Relaxed structures from a DFT study of these cases:
- a 2-atom Ta cluster on monolayer MoS2
- a single Ta adatom on monolayer MoS2
- a 3-atom Ta cluster on monolayer MoS2
- a 4-atom Ta cluster on monolayer MoS2
- a 5-atom Ta cluster on monolayer MoS2
- a 6-atom Ta cluster on monolayer MoS2

They can include metastable forms and reference structures, such as a clean host or a free molecule. Learned potentials proposed many of the starting structures, and made any amorphous part.

A slab (Mo16S32Ta3, net moment 1 μB), relaxed in rev-vdW-DF2:
51
Lattice="12.6803 0 0 6.3402 10.9815 0 0 0 21.5842" pbc="T T F"
S 1.574 0.938 1.95
S 11.106 0.938 1.95
S 4.729 6.402 1.949
S 7.952 6.402 1.949
S 6.34 9.15 1.938
S 9.525 9.129 1.949
S 15.835 9.129 1.949
S 4.759 0.918 1.986
S 7.921 0.918 1.986
S 3.184 3.652 2.011
S 6.34 3.652 1.983
S 9.496 3.652 2.011
S 12.68 3.669 1.998
S 11.104 6.405 1.995
S 14.257 6.405 1.995
S 12.68 9.175 2.017
Mo 6.34 0.045 3.544
Mo 4.787 2.729 3.537
Mo 7.893 2.729 3.537
Mo 6.34 5.54 3.511
Mo 4.756 8.235 3.514
Mo 7.925 8.235 3.514
Mo 6.34 10.98 3.514
Mo 9.462 10.953 3.511
Mo 15.899 10.953 3.511
Mo 1.578 2.733 3.56
Mo 11.102 2.733 3.56
Mo 9.508 5.505 3.559
Mo 12.68 5.493 3.575
Mo 15.853 5.505 3.559
Mo 11.081 8.236 3.561
Mo 14.28 8.236 3.561
S 1.562 0.892 5.102
S 11.119 0.892 5.101
S 12.68 3.655 5.136
S 4.764 6.434 5.1
S 7.917 6.434 5.1
S 11.091 6.41 5.14
S 14.27 6.41 5.14
S 6.34 9.149 5.079
S 9.477 9.142 5.102
S 15.883 9.142 5.102
S 4.603 0.832 5.209
S 8.077 0.832 5.209
S 3.17 3.662 5.188
S 9.51 3.662 5.188
S 6.34 3.822 5.203
S 12.68 9.15 5.19
Ta 6.34 0.278 6.66
Ta 4.989 2.613 6.665
Ta 7.691 2.613 6.665

A slab (Mo16S32Ta3, net moment 1 μB), relaxed in PBEsol:
51
Lattice="12.5632 0 0 6.2816 10.8801 0 0 0 21.3849" pbc="T T F"
S 7.846 0.883 1.922
S 11.01 0.897 1.93
S 9.44 3.643 1.922
S 12.576 3.627 1.931
S 14.128 6.35 1.927
S 10.971 6.357 1.946
S 12.543 9.081 1.946
S 15.71 9.056 1.931
S 1.581 0.903 1.959
S 4.706 0.93 1.989
S 3.143 3.628 1.974
S 6.27 3.635 2.016
S 4.71 6.345 1.974
S 7.829 6.34 1.989
S 6.29 9.059 1.959
S 9.402 9.079 1.973
Mo 3.132 0.009 3.538
Mo 6.294 0.009 3.514
Mo 4.685 2.73 3.542
Mo 7.91 2.686 3.491
Mo 11.002 2.718 3.483
Mo 14.123 2.715 3.511
Mo 9.421 5.425 3.514
Mo 12.552 5.443 3.488
Mo 15.698 5.444 3.505
Mo 6.259 5.459 3.543
Mo 7.84 8.163 3.538
Mo 10.981 8.167 3.512
Mo 14.125 8.168 3.488
Mo 17.273 8.172 3.511
Mo 6.285 10.878 3.513
Mo 15.71 10.873 3.483
S 10.99 0.908 5.049
S 14.102 6.365 5.037
S 1.556 0.914 5.087
S 4.727 0.896 5.121
S 7.884 0.881 5.063
S 9.46 3.611 5.063
S 12.546 3.634 5.052
S 7.869 6.338 5.121
S 10.996 6.345 5.06
S 6.268 9.075 5.087
S 9.422 9.067 5.088
S 12.566 9.064 5.059
S 15.689 9.078 5.052
S 6.513 3.492 5.234
S 3.062 3.69 5.164
S 4.615 6.385 5.162
Ta 4.784 2.961 6.657
Ta 6.11 5.258 6.654
Ta 5.162 4.276 8.774

A slab (Mo16S32Ta3, net moment 1 μB), relaxed in rev-vdW-DF2:
51
Lattice="12.6803 0 0 6.3402 10.9815 0 0 0 21.5842" pbc="T T F"
S 7.919 0.894 1.949
S 9.526 3.676 1.949
S 1.594 0.911 1.977
S 4.752 0.937 2.012
S 11.109 0.907 1.953
S 3.171 3.663 1.995
S 6.33 3.667 2.045
S 12.691 3.662 1.953
S 4.753 6.404 1.995
S 7.905 6.398 2.012
S 11.073 6.415 1.971
S 14.259 6.409 1.95
S 6.348 9.145 1.977
S 15.854 9.142 1.953
S 9.491 9.163 1.994
S 12.661 9.166 1.971
Mo 6.353 0.009 3.549
Mo 7.986 2.711 3.531
Mo 11.105 2.744 3.517
Mo 14.252 2.738 3.539
Mo 9.51 5.475 3.549
Mo 12.669 5.494 3.522
Mo 15.844 5.494 3.535
Mo 11.083 8.243 3.546
Mo 14.257 8.244 3.522
Mo 17.435 8.251 3.539
Mo 6.343 10.98 3.542
Mo 15.857 10.974 3.517
Mo 3.159 0.009 3.567
Mo 4.727 2.755 3.575
Mo 6.318 5.511 3.575
Mo 7.912 8.241 3.567
S 1.569 0.922 5.125
S 7.961 0.885 5.108
S 11.094 0.916 5.09
S 9.554 3.645 5.107
S 12.666 3.666 5.094
S 11.099 6.405 5.103
S 14.235 6.423 5.081
S 12.683 9.149 5.103
S 6.326 9.162 5.125
S 9.507 9.153 5.128
S 15.838 9.161 5.094
S 4.767 0.906 5.162
S 3.09 3.721 5.203
S 4.661 6.445 5.203
S 7.94 6.4 5.162
S 6.574 3.526 5.296
Ta 4.82 3.005 6.723
Ta 6.149 5.306 6.721
Ta 5.219 4.311 8.859

A slab (Mo16S32Ta4), relaxed in r2SCAN+rVV10:
52
Lattice="12.6896 0 0 6.3448 10.9895 0 0 0 21.6" pbc="T T F"
S 7.818 6.327 1.515
S 6.264 9.117 1.632
S 9.657 9.27 1.717
S 9.519 3.571 1.794
S 4.688 6.366 1.823
S 11.252 6.429 1.762
S 7.925 0.876 1.913
S 1.628 0.984 1.868
S 4.799 0.955 1.935
S 6.34 3.591 1.874
S 12.724 3.642 1.938
S 12.702 9.158 1.94
S 15.808 9.165 1.88
S 11.12 0.897 1.971
S 3.18 3.66 1.982
S 14.308 6.408 1.951
Mo 7.97 8.213 2.988
Mo 9.484 5.566 3.055
Mo 6.344 5.499 3.28
Mo 4.785 8.208 3.337
Mo 6.443 10.797 3.317
Mo 3.161 0.027 3.419
Mo 7.976 2.725 3.426
Mo 11.042 8.202 3.401
Mo 14.265 2.738 3.517
Mo 4.793 2.755 3.511
Mo 11.025 2.762 3.477
Mo 3.2 5.51 3.507
Mo 12.701 5.462 3.461
Mo 14.272 8.236 3.5
Mo 15.859 10.948 3.462
Mo 12.67 10.975 3.499
S 7.967 6.467 4.722
S 10.943 6.239 4.898
S 9.28 9.127 4.86
S 1.503 0.838 4.992
S 4.724 0.902 5.036
S 12.629 3.637 5.033
S 6.518 3.78 5.044
S 14.267 6.398 5.044
S 4.943 6.491 5.018
S 12.6 9.098 5.012
S 15.981 9.153 5.035
S 7.966 0.889 5.059
S 3.192 3.671 5.07
Ta 6.687 8.393 5.325
Ta 8.974 4.424 5.507
Ta 17.828 10.804 5.577
Ta 9.961 2.056 5.83
S 11.722 1.476 7.257
S 6.003 9.264 7.309
S 9.139 3.619 7.62

A slab (Mo16S32Ta4, net moment 2 μB), relaxed in r2SCAN+rVV10:
52
Lattice="12.6896 0 0 6.3448 10.9895 0 0 0 21.6" pbc="T T F"
S 6.365 9.147 1.942
S 1.562 0.931 1.975
S 4.733 0.943 1.989
S 7.936 0.913 1.996
S 11.107 0.918 1.998
S 6.307 3.672 1.989
S 9.529 3.654 1.992
S 12.71 3.657 2.008
S 4.733 6.423 1.975
S 7.95 6.409 1.951
S 11.116 6.404 1.991
S 14.292 6.396 2.009
S 9.528 9.143 1.952
S 12.703 9.152 1.992
S 15.861 9.153 1.998
S 3.194 3.651 2.051
Mo 6.301 0.01 3.514
Mo 7.899 2.781 3.513
Mo 6.349 5.542 3.51
Mo 9.507 5.503 3.538
Mo 7.936 8.239 3.52
Mo 11.092 8.247 3.538
Mo 4.804 8.277 3.512
Mo 6.338 10.933 3.513
Mo 9.479 10.963 3.51
Mo 15.888 10.974 3.52
Mo 1.582 2.722 3.575
Mo 4.8 2.723 3.579
Mo 11.121 2.741 3.557
Mo 3.192 5.511 3.575
Mo 12.697 5.49 3.561
Mo 14.289 8.231 3.556
S 7.956 0.902 5.048
S 1.554 0.868 5.092
S 9.518 3.661 5.122
S 12.695 3.663 5.12
S 7.935 6.433 5.085
S 11.093 6.416 5.097
S 14.278 6.406 5.12
S 4.785 6.463 5.091
S 9.5 9.144 5.085
S 6.356 9.151 5.104
S 12.692 9.159 5.122
S 4.602 0.794 5.247
S 3.199 3.648 5.154
S 6.371 3.861 5.247
S 11.128 0.943 5.261
S 15.851 9.122 5.263
Ta 9.357 0.09 6.581
Ta 6.415 0.257 6.687
Ta 5.072 2.567 6.693
Ta 7.743 2.562 6.686

A slab (Mo16S32Ta4, net moment 2 μB), relaxed in r2SCAN+rVV10:
52
Lattice="12.6896 0 0 6.3448 10.9895 0 0 0 21.6" pbc="T T F"
S 4.758 0.916 1.932
S 1.567 0.902 1.953
S 7.95 0.902 1.953
S 11.104 0.939 2.017
S 3.175 3.687 1.954
S 6.342 3.687 1.953
S 9.529 3.67 2.046
S 12.678 3.67 2.046
S 4.759 6.413 1.998
S 7.95 6.399 2.017
S 11.103 6.397 2.045
S 14.256 6.399 2.017
S 9.496 9.149 1.953
S 12.711 9.149 1.953
S 6.342 9.157 1.998
S 15.864 9.157 1.998
Mo 0.015 0.006 3.549
Mo 3.171 -0.001 3.498
Mo 6.346 -0.001 3.498
Mo 9.503 0.006 3.549
Mo 1.642 2.715 3.526
Mo 4.759 2.749 3.498
Mo 7.875 2.715 3.525
Mo 3.175 5.479 3.549
Mo 6.343 5.48 3.549
Mo 7.943 8.252 3.548
Mo 11.104 8.307 3.525
Mo 14.264 8.252 3.549
Mo 11.103 2.764 3.561
Mo 9.531 5.487 3.56
Mo 12.675 5.487 3.56
Mo 4.758 8.242 3.553
S 4.759 0.916 5.044
S 1.624 0.89 5.083
S 7.893 0.89 5.083
S 11.104 0.919 5.137
S 3.214 3.643 5.083
S 6.303 3.643 5.083
S 4.759 6.405 5.101
S 7.934 6.409 5.137
S 14.272 6.409 5.137
S 6.35 9.161 5.101
S 9.514 9.203 5.083
S 12.693 9.204 5.083
S 15.857 9.161 5.101
S 9.278 3.525 5.324
S 12.93 3.524 5.326
S 11.103 6.686 5.322
Ta 11.103 2.994 6.66
Ta 9.732 5.371 6.66
Ta 12.474 5.37 6.66
Ta 11.102 4.58 8.778

A slab (Mo16S32Ta4), relaxed in r2SCAN+rVV10:
52
Lattice="12.6896 0 0 6.3448 10.9895 0 0 0 21.6" pbc="T T F"
S 7.824 6.326 1.543
S 6.248 9.112 1.643
S 9.635 9.274 1.718
S 9.497 3.584 1.779
S 4.705 6.355 1.84
S 11.262 6.426 1.753
S 7.927 0.864 1.893
S 1.608 0.978 1.873
S 4.783 0.955 1.928
S 6.316 3.6 1.865
S 12.718 3.644 1.932
S 14.322 6.411 1.945
S 12.71 9.16 1.922
S 15.813 9.174 1.875
S 11.099 0.91 1.965
S 3.161 3.653 1.992
Mo 7.964 8.219 3.005
Mo 9.509 5.569 3.067
Mo 6.357 5.481 3.311
Mo 4.767 8.207 3.341
Mo 6.405 10.808 3.321
Mo 3.15 0.025 3.416
Mo 7.941 2.72 3.401
Mo 11.059 8.214 3.385
Mo 4.785 2.748 3.511
Mo 14.241 2.73 3.526
Mo 11.007 2.789 3.468
Mo 3.198 5.509 3.513
Mo 12.712 5.47 3.45
Mo 14.277 8.245 3.492
Mo 12.668 10.975 3.484
Mo 15.852 10.961 3.466
S 8.01 6.461 4.748
S 9.31 9.125 4.845
S 10.978 6.276 4.882
S 1.474 0.818 5
S 4.718 0.891 5.028
S 12.607 3.647 5.039
S 14.265 6.409 5.04
S 4.931 6.47 5.037
S 12.606 9.106 5.003
S 15.98 9.172 5.046
S 7.95 0.894 5.052
S 3.178 3.661 5.066
S 6.494 3.756 5.063
Ta 6.634 8.321 5.301
Ta 8.923 4.355 5.444
Ta 17.891 10.76 5.628
Ta 9.978 2.017 5.792
S 11.686 1.416 7.298
S 6.066 9.21 7.319
S 9.33 3.676 7.57

A slab (Mo16S32Ta4, net moment 2 μB), relaxed in PBEsol:
52
Lattice="12.5632 0 0 6.2816 10.8801 0 0 0 21.3849" pbc="T T F"
S 1.548 0.926 1.932
S 7.874 6.345 1.912
S 4.683 6.356 1.932
S 9.435 9.049 1.912
S 6.299 9.057 1.903
S 4.691 0.941 1.953
S 7.854 0.906 1.974
S 10.995 0.913 1.952
S 3.166 3.612 2.015
S 6.242 3.627 1.953
S 9.428 3.616 1.959
S 12.585 3.623 1.968
S 11.004 6.34 1.958
S 14.148 6.33 1.968
S 12.575 9.067 1.959
S 15.7 9.062 1.952
Mo 6.232 0.01 3.492
Mo 1.568 2.696 3.538
Mo 11.011 2.713 3.517
Mo 7.819 2.758 3.492
Mo 9.41 5.446 3.506
Mo 12.571 5.435 3.527
Mo 3.16 5.455 3.538
Mo 6.287 5.486 3.471
Mo 14.148 8.148 3.517
Mo 4.748 8.188 3.477
Mo 7.856 8.158 3.483
Mo 10.982 8.168 3.506
Mo 6.276 10.834 3.477
Mo 9.385 10.853 3.471
Mo 15.738 10.86 3.485
Mo 4.751 2.697 3.555
S 7.879 0.891 5.013
S 1.542 0.858 5.06
S 3.161 3.615 5.122
S 9.432 3.621 5.098
S 12.568 3.625 5.088
S 14.137 6.343 5.088
S 4.739 6.396 5.06
S 7.852 6.37 5.054
S 10.982 6.353 5.067
S 6.288 9.063 5.064
S 9.403 9.056 5.054
S 12.573 9.061 5.099
S 4.541 0.782 5.205
S 11.033 0.933 5.213
S 6.304 3.837 5.205
S 15.702 9.019 5.214
Ta 9.282 0.08 6.538
Ta 6.34 0.247 6.643
Ta 7.667 2.547 6.643
Ta 4.997 2.555 6.646

A slab (Mo16S32Ta4, net moment 2 μB), relaxed in rev-vdW-DF2:
52
Lattice="12.6803 0 0 6.3402 10.9815 0 0 0 21.5842" pbc="T T F"
S 7.944 6.405 1.935
S 6.357 9.142 1.93
S 9.52 9.136 1.936
S 1.562 0.932 1.957
S 4.733 0.944 1.977
S 7.93 0.912 1.995
S 11.098 0.921 1.978
S 3.193 3.647 2.036
S 6.304 3.665 1.977
S 9.519 3.652 1.978
S 12.701 3.656 1.991
S 4.729 6.417 1.958
S 11.107 6.399 1.979
S 14.279 6.39 1.991
S 12.692 9.148 1.978
S 15.847 9.146 1.978
Mo 6.289 0.003 3.522
Mo 7.898 2.788 3.522
Mo 6.345 5.537 3.506
Mo 9.498 5.498 3.537
Mo 7.929 8.234 3.518
Mo 11.083 8.243 3.537
Mo 4.792 8.264 3.513
Mo 6.334 10.935 3.513
Mo 9.472 10.954 3.506
Mo 15.886 10.961 3.518
Mo 1.581 2.721 3.57
Mo 4.793 2.723 3.584
Mo 11.113 2.74 3.55
Mo 3.189 5.506 3.57
Mo 12.688 5.486 3.559
Mo 14.278 8.224 3.55
S 1.556 0.869 5.103
S 7.944 0.904 5.059
S 9.522 3.66 5.137
S 12.686 3.66 5.131
S 7.927 6.429 5.097
S 11.084 6.412 5.108
S 14.269 6.401 5.13
S 4.781 6.454 5.103
S 6.348 9.146 5.109
S 9.491 9.139 5.097
S 12.686 9.142 5.138
S 4.601 0.799 5.245
S 3.189 3.65 5.161
S 6.364 3.852 5.245
S 11.131 0.941 5.261
S 15.846 9.107 5.262
Ta 9.359 0.087 6.599
Ta 6.404 0.262 6.73
Ta 5.066 2.566 6.737
Ta 7.73 2.56 6.73

A slab (Mo16S32Ta4, net moment 2 μB), relaxed in PBEsol:
52
Lattice="12.5632 0 0 6.2816 10.8801 0 0 0 21.3849" pbc="T T F"
S 1.55 0.892 1.913
S 4.711 0.907 1.894
S 7.872 0.892 1.913
S 3.143 3.651 1.913
S 6.279 3.651 1.913
S 9.399 9.057 1.913
S 12.586 9.057 1.913
S 10.993 0.935 1.981
S 9.44 3.637 2.01
S 12.545 3.637 2.011
S 4.711 6.349 1.961
S 7.876 6.333 1.98
S 10.993 6.326 2.01
S 14.109 6.333 1.98
S 6.279 9.065 1.961
S 15.707 9.065 1.961
Mo 0.013 0.009 3.514
Mo 9.41 0.009 3.513
Mo 1.623 2.69 3.486
Mo 4.711 2.722 3.462
Mo 7.799 2.689 3.486
Mo 10.993 2.733 3.537
Mo 3.14 5.425 3.514
Mo 6.283 5.425 3.514
Mo 9.434 5.434 3.537
Mo 12.552 5.434 3.537
Mo 4.711 8.16 3.518
Mo 7.866 8.167 3.513
Mo 10.993 8.221 3.486
Mo 14.12 8.167 3.513
Mo 9.421 10.879 3.462
Mo 12.565 10.879 3.462
S 4.711 0.907 5.011
S 1.607 0.884 5.051
S 7.815 0.884 5.051
S 10.993 0.903 5.11
S 3.178 3.606 5.051
S 6.244 3.606 5.051
S 4.711 6.339 5.068
S 7.849 6.349 5.11
S 14.137 6.349 5.11
S 6.288 9.07 5.068
S 9.422 9.11 5.051
S 12.564 9.11 5.051
S 15.698 9.07 5.068
S 9.18 3.487 5.276
S 12.806 3.486 5.276
S 10.993 6.626 5.275
Ta 10.993 2.948 6.619
Ta 9.62 5.326 6.619
Ta 12.365 5.326 6.619
Ta 10.992 4.534 8.731

A slab (Mo16S32Ta4, net moment 2 μB), relaxed in rev-vdW-DF2:
52
Lattice="12.6803 0 0 6.3402 10.9815 0 0 0 21.5842" pbc="T T F"
S 1.565 0.904 1.936
S 4.755 0.915 1.914
S 7.946 0.903 1.936
S 3.169 3.684 1.936
S 6.34 3.684 1.936
S 9.49 9.14 1.936
S 12.701 9.139 1.936
S 11.095 0.941 2.003
S 9.524 3.668 2.037
S 12.667 3.668 2.037
S 4.755 6.406 1.983
S 7.947 6.393 2.003
S 11.095 6.39 2.037
S 14.243 6.393 2.003
S 6.339 9.151 1.982
S 15.851 9.151 1.982
Mo 0.014 0.008 3.545
Mo 3.169 -0.001 3.492
Mo 6.341 -0.001 3.491
Mo 9.496 0.008 3.546
Mo 1.641 2.713 3.524
Mo 4.755 2.747 3.491
Mo 7.869 2.713 3.523
Mo 3.17 5.475 3.546
Mo 6.34 5.475 3.546
Mo 4.755 8.236 3.546
Mo 7.939 8.244 3.545
Mo 14.252 8.244 3.545
Mo 11.095 8.301 3.523
Mo 11.095 2.76 3.568
Mo 9.523 5.484 3.567
Mo 12.668 5.484 3.568
S 1.624 0.887 5.094
S 4.755 0.915 5.05
S 7.885 0.887 5.093
S 11.096 0.91 5.15
S 3.214 3.64 5.094
S 6.296 3.64 5.093
S 4.755 6.402 5.109
S 7.921 6.409 5.149
S 14.27 6.409 5.15
S 6.344 9.153 5.109
S 9.506 9.199 5.093
S 12.684 9.199 5.093
S 15.846 9.153 5.109
S 9.266 3.519 5.329
S 12.925 3.519 5.33
S 11.095 6.687 5.328
Ta 11.095 2.984 6.681
Ta 9.717 5.371 6.681
Ta 12.473 5.371 6.681
Ta 11.095 4.576 8.804

A slab (Mo16S32Ta5, net moment 3 μB), relaxed in r2SCAN+rVV10:
53
Lattice="12.6896 0 0 6.3448 10.9895 0 0 0 21.6" pbc="T T F"
S 4.762 0.94 1.94
S 7.924 0.938 1.94
S 12.69 9.145 1.936
S 1.561 0.923 2.034
S 11.125 0.922 2.031
S 12.691 3.647 2.046
S 3.156 3.655 2.021
S 6.344 3.674 1.994
S 9.535 3.652 2.019
S 4.759 6.409 2.012
S 7.934 6.412 2.013
S 11.084 6.393 1.962
S 14.297 6.394 1.963
S 9.5 9.134 1.954
S 15.882 9.132 1.954
S 6.344 9.18 2.03
Mo 4.767 2.729 3.541
Mo 7.921 2.729 3.541
Mo 12.69 5.545 3.53
Mo 11.102 8.236 3.504
Mo 14.277 8.237 3.505
Mo 9.567 10.96 3.5
Mo 12.687 10.986 3.489
Mo 15.81 10.959 3.5
Mo 12.687 0.014 3.575
Mo 11.115 2.737 3.562
Mo 14.264 2.739 3.564
Mo 6.346 5.494 3.562
Mo 9.536 5.499 3.558
Mo 15.845 5.501 3.561
Mo 17.433 8.249 3.559
Mo 7.946 8.252 3.559
S 12.69 9.159 5.045
S 4.791 0.888 5.07
S 7.895 0.888 5.067
S 3.194 3.656 5.149
S 6.345 3.652 5.1
S 9.497 3.655 5.149
S 4.753 6.413 5.109
S 7.942 6.414 5.108
S 11.11 6.453 5.095
S 14.269 6.452 5.097
S 9.557 9.149 5.081
S 15.825 9.15 5.082
S 6.345 9.167 5.161
S 1.797 0.829 5.263
S 10.894 0.829 5.258
S 12.689 3.914 5.362
Ta 12.69 0.276 6.655
Ta 11.249 2.671 6.716
Ta 14.132 2.673 6.717
Ta 12.688 4.153 8.345
Ta 12.69 1.75 8.873

A slab (Mo16S32Ta5, net moment 3 μB), relaxed in r2SCAN+rVV10:
53
Lattice="12.6896 0 0 6.3448 10.9895 0 0 0 21.6" pbc="T T F"
S 4.743 6.402 1.927
S 1.564 0.916 2.002
S 4.778 0.918 1.987
S 7.95 0.927 2.026
S 11.098 0.932 2.043
S 6.36 3.627 1.991
S 9.528 3.65 2.043
S 12.659 3.646 1.989
S 3.184 3.656 1.953
S 7.928 6.384 1.966
S 11.092 6.391 2.002
S 14.276 6.425 1.953
S 6.321 9.169 1.967
S 9.541 9.172 1.955
S 12.701 9.173 1.987
S 15.838 9.189 1.991
Mo 3.174 0.017 3.502
Mo 4.741 2.753 3.542
Mo 14.29 2.783 3.529
Mo 3.172 5.495 3.509
Mo 6.292 5.486 3.511
Mo 9.503 5.496 3.537
Mo 12.728 5.489 3.529
Mo 7.934 8.244 3.451
Mo 11.118 8.234 3.503
Mo 14.272 8.224 3.542
Mo 17.414 8.2 3.511
Mo 6.338 10.977 3.537
Mo 6.359 0.009 3.562
Mo 9.518 0 3.594
Mo 7.932 2.748 3.594
Mo 11.121 2.758 3.605
S 9.525 9.163 5.049
S 7.929 0.915 5.147
S 3.178 3.691 5.089
S 6.312 3.674 5.102
S 12.726 3.684 5.116
S 4.731 6.394 5.08
S 14.303 6.401 5.089
S 15.855 9.125 5.102
S 4.756 0.917 5.151
S 11.139 0.895 5.189
S 9.517 3.705 5.189
S 7.821 6.36 5.159
S 6.246 9.088 5.159
S 12.689 9.155 5.151
S 1.624 1.097 5.274
S 11.279 6.353 5.275
Ta 8.031 8.3 6.599
Ta 9.52 5.858 6.7
Ta 10.857 8.188 6.676
Ta 6.661 10.811 6.699
Ta 9.347 10.803 6.676

A slab (Mo16S32Ta5, net moment 1 μB), relaxed in r2SCAN+rVV10:
53
Lattice="12.6896 0 0 6.3448 10.9895 0 0 0 21.6" pbc="T T F"
S 1.582 0.906 1.996
S 4.759 0.929 2.013
S 7.935 0.906 1.997
S 11.103 0.898 1.985
S 9.521 3.642 1.964
S 12.685 3.643 1.963
S 3.181 3.651 2.008
S 6.337 3.651 2.009
S 4.759 6.414 2.016
S 7.942 6.43 1.985
S 11.104 6.419 1.961
S 14.265 6.43 1.985
S 6.364 9.151 2.007
S 9.519 9.174 1.991
S 12.688 9.174 1.992
S 15.842 9.15 2.008
Mo 7.954 2.749 3.538
Mo 11.103 2.735 3.537
Mo 14.252 2.749 3.537
Mo 6.391 5.494 3.52
Mo 9.537 5.473 3.512
Mo 12.671 5.473 3.512
Mo 15.816 5.495 3.519
Mo 11.104 8.246 3.541
Mo 17.449 8.281 3.534
Mo 3.172 0.006 3.562
Mo 6.345 0.006 3.562
Mo 9.529 0.001 3.552
Mo 12.678 0.001 3.552
Mo 4.759 2.749 3.587
Mo 7.961 8.25 3.563
Mo 14.246 8.249 3.564
S 1.573 0.923 5.105
S 4.758 0.912 5.124
S 7.944 0.923 5.106
S 11.103 0.917 5.114
S 9.534 3.66 5.091
S 12.673 3.659 5.091
S 4.759 6.407 5.11
S 11.104 6.394 5.076
S 9.54 9.168 5.114
S 12.667 9.168 5.114
S 3.143 3.662 5.157
S 6.371 3.66 5.164
S 8.038 6.415 5.153
S 14.171 6.414 5.156
S 6.385 9.154 5.206
S 15.821 9.153 5.205
Ta 6.283 5.642 6.715
Ta 15.926 5.637 6.712
Ta 4.758 8.075 6.702
Ta 4.764 3.938 7.857
Ta 4.759 6.335 8.73

A slab (Mo16S32Ta5, net moment 1 μB), relaxed in r2SCAN+rVV10:
53
Lattice="12.6896 0 0 6.3448 10.9895 0 0 0 21.6" pbc="T T F"
S 1.601 0.937 1.984
S 4.759 0.927 1.963
S 7.916 0.937 1.984
S 11.103 0.918 2.015
S 3.175 3.68 1.995
S 6.342 3.68 1.995
S 9.498 3.656 2.007
S 12.709 3.656 2.007
S 4.759 6.422 2.014
S 7.935 6.4 1.997
S 11.103 6.394 1.985
S 14.272 6.4 1.997
S 6.339 9.145 2.006
S 9.523 9.138 1.964
S 12.685 9.138 1.964
S 15.868 9.146 2.006
Mo 0.051 0.001 3.517
Mo 9.466 0.002 3.517
Mo 4.759 2.752 3.545
Mo 11.103 2.783 3.535
Mo 7.955 8.245 3.538
Mo 11.104 8.231 3.538
Mo 14.252 8.245 3.538
Mo 9.537 10.969 3.514
Mo 12.67 10.97 3.514
Mo 1.615 2.752 3.564
Mo 7.903 2.752 3.564
Mo 6.345 5.502 3.564
Mo 9.529 5.496 3.551
Mo 12.677 5.496 3.551
Mo 15.862 5.502 3.564
Mo 4.759 8.244 3.585
S 4.759 0.899 5.08
S 11.104 0.9 5.111
S 3.193 3.673 5.115
S 6.325 3.672 5.115
S 4.759 6.409 5.124
S 7.945 6.419 5.105
S 11.103 6.412 5.114
S 14.261 6.419 5.105
S 9.533 9.155 5.092
S 12.674 9.156 5.092
S 15.833 9.162 5.15
S 1.692 0.917 5.16
S 7.825 0.917 5.161
S 9.476 3.657 5.205
S 12.73 3.658 5.202
S 6.374 9.162 5.151
Ta 9.581 0.143 6.72
Ta 12.625 0.142 6.722
Ta 11.103 2.577 6.696
Ta 17.448 9.48 7.96
Ta 11.102 0.887 8.738

A slab (Mo16S32Ta5, net moment 1 μB), relaxed in r2SCAN+rVV10:
53
Lattice="12.6896 0 0 6.3448 10.9895 0 0 0 21.6" pbc="T T F"
S 1.478 0.936 1.778
S 4.859 0.913 1.751
S 6.397 3.578 1.751
S 3.153 3.675 1.8
S 4.686 6.494 1.777
S 7.952 0.904 1.892
S 11.085 0.917 1.902
S 9.525 3.707 1.934
S 12.657 3.676 1.857
S 7.957 6.447 1.933
S 14.248 6.432 1.857
S 9.499 9.117 1.933
S 12.656 9.129 1.935
S 15.85 9.173 1.902
S 11.025 6.455 1.977
S 6.395 9.13 1.955
Mo 3.18 0.099 3.212
Mo 6.262 5.439 3.212
Mo 4.761 2.746 3.325
Mo 0.001 0.002 3.438
Mo 14.274 2.748 3.379
Mo 7.939 2.756 3.424
Mo 12.714 5.48 3.421
Mo 15.861 5.497 3.379
Mo 4.757 8.24 3.437
Mo 12.685 10.979 3.424
Mo 9.516 0 3.466
Mo 11.122 2.756 3.457
Mo 9.428 5.496 3.535
Mo 14.277 8.222 3.458
Mo 11.058 8.319 3.535
Mo 7.957 8.228 3.564
S 1.645 0.864 4.922
S 4.729 0.926 4.914
S 3.19 3.653 4.905
S 6.322 3.684 4.914
S 4.833 6.387 4.922
S 7.914 0.926 4.982
S 11.115 0.92 5.005
S 12.733 3.651 4.981
S 11.156 6.379 4.995
S 14.308 6.378 4.981
S 15.864 9.146 5.005
S 9.527 3.668 5.089
S 6.364 9.146 5.071
S 12.689 9.147 5.09
Ta 7.312 5.877 5.63
Ta 9.672 9.96 5.628
Ta 8.084 8.155 6.549
Ta 9.564 5.652 6.695
Ta 10.991 8.121 6.696
S 7.773 6.084 8.143
S 9.723 9.457 8.143

A slab (Mo16S32Ta5, net moment 1 μB), relaxed in PBEsol:
53
Lattice="12.5632 0 0 6.2816 10.8801 0 0 0 21.3849" pbc="T T F"
S 4.712 0.899 1.932
S 3.158 3.625 1.885
S 6.307 3.575 1.92
S 12.52 3.602 1.947
S 4.744 6.365 1.908
S 14.141 6.363 1.885
S 9.422 9.066 1.932
S 12.557 9.071 1.932
S 15.672 9.114 1.92
S 1.523 0.91 1.953
S 7.878 0.922 1.977
S 11.012 0.91 2.04
S 9.435 3.642 2.04
S 7.889 6.322 1.953
S 10.972 6.304 1.953
S 6.278 9.11 1.953
Mo 3.147 5.444 3.442
Mo 7.841 8.154 3.438
Mo 3.105 0.031 3.46
Mo 6.285 0.002 3.498
Mo 4.697 2.727 3.483
Mo 7.826 2.728 3.548
Mo 14.155 2.763 3.478
Mo 6.293 5.366 3.468
Mo 12.611 5.437 3.478
Mo 11.002 8.113 3.46
Mo 14.132 8.145 3.483
Mo 17.216 8.207 3.468
Mo 15.698 10.854 3.548
Mo 11.02 2.736 3.586
Mo 9.426 5.485 3.559
Mo 6.322 10.861 3.559
S 3.161 3.669 5.036
S 4.701 6.341 4.985
S 14.18 6.343 5.035
S 9.443 9.079 4.987
S 4.705 0.899 5.085
S 7.837 0.898 5.097
S 6.239 3.607 5.088
S 12.616 3.657 5.08
S 15.665 9.039 5.088
S 12.554 9.065 5.085
S 11.023 0.885 5.175
S 9.419 3.663 5.176
S 7.685 6.246 5.211
S 6.11 8.973 5.211
S 1.589 1.167 5.268
S 11.228 6.233 5.268
Ta 7.971 8.228 6.539
Ta 9.436 5.777 6.632
Ta 10.794 8.089 6.582
Ta 6.58 10.723 6.632
Ta 9.261 10.744 6.583
